Relaxed structures from a DFT study of the aqueous cleavage of the Si-O bond of SiF3-OSi(OSiH3)3 (a cluster model of SiO2) by HF; 3 further explicit waters

They can include metastable forms and fragments. Learned potentials proposed many of the starting structures.

The reactants' complex (4 F, 16 H, 7 O and 5 Si atoms, singlet), relaxed in B3LYP-D4 in a continuum of water:
32
pbc="F F F"
F -3.453 1.158 0.425
Si -2.732 0.647 -0.885
F -2.665 1.824 -1.941
F -3.738 -0.414 -1.514
O -1.345 -0.057 -0.62
Si 0.216 -0.518 -0.653
O 0.496 -1.329 -2.013
Si -0.072 -2.12 -3.349
O 0.454 -1.445 0.651
Si 1.547 -2.525 1.298
O 1.185 0.775 -0.569
Si 1.551 2.144 -1.451
F -1.126 2.742 0.284
O -1.751 -0.752 2.494
O 1.997 1.037 2.226
O -0.634 1.745 2.428
H 0.804 -1.775 -4.49
H -1.463 -1.683 -3.614
H -0.033 -3.578 -3.096
H 1.297 -2.568 2.753
H 2.921 -2.058 1.009
H 1.32 -3.854 0.689
H 0.421 2.476 -2.345
H 2.76 1.855 -2.256
H 1.83 3.233 -0.495
H -0.914 2.319 1.191
H -1.088 0.867 2.498
H -1.63 -1.193 3.349
H 1.966 0.954 1.255
H 2.648 1.736 2.397
H 0.333 1.532 2.44
H -1.1 -1.174 1.904

The products' complex (4 F, 16 H, 7 O and 5 Si atoms, singlet), relaxed in B3LYP-D4 in a continuum of water:
32
pbc="F F F"
F 3.752 2.089 2.489
Si 2.446 1.631 1.518
F 1.413 2.305 2.588
F 1.151 1.157 0.556
O 0.44 -0.913 -1.595
Si -1.015 -0.246 -1.204
O -1.061 1.342 -1.481
Si -0.475 2.88 -1.386
O -2.157 -0.943 -2.118
Si -3.513 -0.69 -3.027
O -1.255 -0.611 0.346
Si -1.302 -0.136 1.926
F 2.994 2.597 0.321
O 2.905 0.02 1.62
O 0.584 -3.518 1.617
O 2.023 -1.916 0.212
H -0.585 3.399 -0.006
H -1.32 3.707 -2.282
H 0.925 2.93 -1.86
H -4.669 -0.435 -2.136
H -3.309 0.473 -3.923
H -3.75 -1.913 -3.826
H -0.061 -0.536 2.619
H -1.512 1.325 2.018
H -2.451 -0.836 2.55
H 0.471 -3.208 2.53
H 3.711 -0.16 2.128
H 0.698 -1.021 -2.523
H 1.433 -1.527 -0.51
H -0.318 -3.572 1.259
H 2.365 -1.141 0.793
H 1.443 -2.532 0.789

An intermediate (4 F, 16 H, 7 O and 5 Si atoms, singlet), relaxed in B3LYP-D4 in a continuum of water:
32
pbc="F F F"
F 1.574 -3.672 0.64
Si 1.422 -2.084 0.95
F 2.102 -1.46 2.293
F -0.002 -2.372 1.809
O 0.661 -1.099 -0.14
Si -0.668 -0.187 -0.159
O -2.048 -1.013 -0.036
Si -2.811 -2.423 0.365
O -0.676 0.622 -1.577
Si -1.851 1.374 -2.494
O -0.584 0.894 1.065
Si -1.57 1.365 2.324
F 2.916 -1.823 0.133
O 1.924 0.791 -2.716
O 2.048 2.021 1.107
O 3.335 0.65 -0.613
H -4.124 -2.406 -0.32
H -2.018 -3.581 -0.103
H -3.017 -2.487 1.828
H -2.675 2.233 -1.613
H -2.697 0.349 -3.145
H -1.14 2.184 -3.504
H -1.887 0.19 3.166
H -2.815 1.952 1.781
H -0.811 2.371 3.096
H 3.257 -0.303 -0.337
H 1.986 1.643 -3.176
H 1.003 0.738 -2.385
H 1.131 1.676 1.148
H 2.404 1.907 2.003
H 2.838 1.209 0.103
H 2.791 0.74 -1.493

An intermediate (4 F, 16 H, 7 O and 5 Si atoms, singlet), relaxed in B3LYP-D4 in a continuum of water:
32
pbc="F F F"
F -2.103 1.085 -0.139
Si -1.549 0.631 1.392
F -2.566 -0.69 1.501
F -0.798 0.35 2.861
O -0.267 -0.342 0.599
Si -0.166 -0.846 -0.954
O 1.127 -1.824 -1.034
Si 2.744 -1.89 -1.345
O -1.472 -1.671 -1.416
Si -2.901 -2.437 -1.143
O 0.096 0.387 -1.976
Si -0.532 1.74 -2.672
F -2.666 1.658 2.112
O 2.132 1.885 2.247
O -0.377 2.173 1.265
O 1.81 -0.657 1.884
H 3.358 -0.557 -1.138
H 3.353 -2.876 -0.425
H 2.955 -2.319 -2.748
H -2.822 -3.277 0.073
H -4.001 -1.455 -1.024
H -3.154 -3.308 -2.317
H -0.444 2.883 -1.731
H -1.939 1.525 -3.081
H 0.293 2.039 -3.866
H 2.224 2.222 3.154
H 2.846 2.303 1.736
H 2.058 0.298 2.117
H -0.337 2.599 0.393
H 0.557 2.088 1.601
H 0.868 -0.575 1.358
H 1.672 -1.145 2.715

An intermediate (4 F, 16 H, 7 O and 5 Si atoms, singlet), relaxed in B3LYP-D4 in a continuum of water:
32
pbc="F F F"
F -2.146 0.861 0.388
Si -1.392 0.658 1.876
F -2.412 1.72 2.64
F -0.381 0.458 3.182
O -0.161 -0.434 0.915
Si -0.142 -0.79 -0.723
O 1.196 -1.663 -0.935
Si 2.743 -1.669 -1.524
O -1.438 -1.659 -1.093
Si -3.07 -1.82 -1.296
O -0.036 0.564 -1.585
Si -0.725 1.884 -2.294
F -2.29 -0.69 2.246
O 2.239 1.664 1.1
O -0.282 2.113 1.425
O 2.022 -0.94 2.189
H 3.213 -0.274 -1.694
H 3.595 -2.38 -0.545
H 2.76 -2.375 -2.825
H -3.713 -2.083 0.01
H -3.629 -0.593 -1.906
H -3.281 -2.972 -2.2
H 0.131 2.271 -3.437
H -0.776 2.998 -1.317
H -2.091 1.561 -2.762
H 2.467 1.601 0.159
H 2.378 0.76 1.456
H 1.917 -0.948 3.155
H -0.599 2.684 0.705
H 0.717 1.947 1.271
H 0.664 -0.711 1.447
H 2.522 -1.743 1.971
